Relaxed crystal structures

NdCo4B4 (P42/n), relaxed in r2SCAN:
{"group": "P4_2/n", "origin": 2, "cell": {"a": 7.038, "c": 3.764}, "sites": [["Nd", "2a", 0.25, 0.25, 0.25], ["Co", "8g", 0.1084, 0.6355, 0.1452], ["B", "8g", 0.0463, 0.912, 0.1478]]}

TmIr4B4 (P42/n), relaxed in r2SCAN:
{"group": "P4_2/n", "origin": 2, "cell": {"a": 7.571, "c": 3.961}, "sites": [["Tm", "2a", 0.25, 0.25, 0.25], ["Ir", "8g", 0.0889, 0.6409, 0.1355], ["B", "8g", 0.0263, 0.9066, 0.138]]}

YIr4B4 (P42/n), no spin, relaxed in r2SCAN:
{"group": "P4_2/n", "origin": 2, "cell": {"a": 7.604, "c": 3.961}, "sites": [["Y", "2a", 0.25, 0.25, 0.25], ["Ir", "8g", 0.0894, 0.6408, 0.1379], ["B", "8g", 0.0273, 0.9071, 0.1397]]}

LuIr4B4 (P2/c), relaxed in r2SCAN:
{"group": "P2/c", "cell": {"a": 7.324, "b": 3.952, "c": 10.543, "beta": 131.97}, "sites": [["Lu", "2e", 0, 0.1332, 0.25], ["Ir", "4g", 0.2194, 0.3647, 0.645], ["Ir", "4g", 0.4637, 0.136, 0.1006], ["B", "4g", 0.1266, 0.1402, 0.0368], ["B", "4g", 0.4184, 0.3667, 0.9042]]}
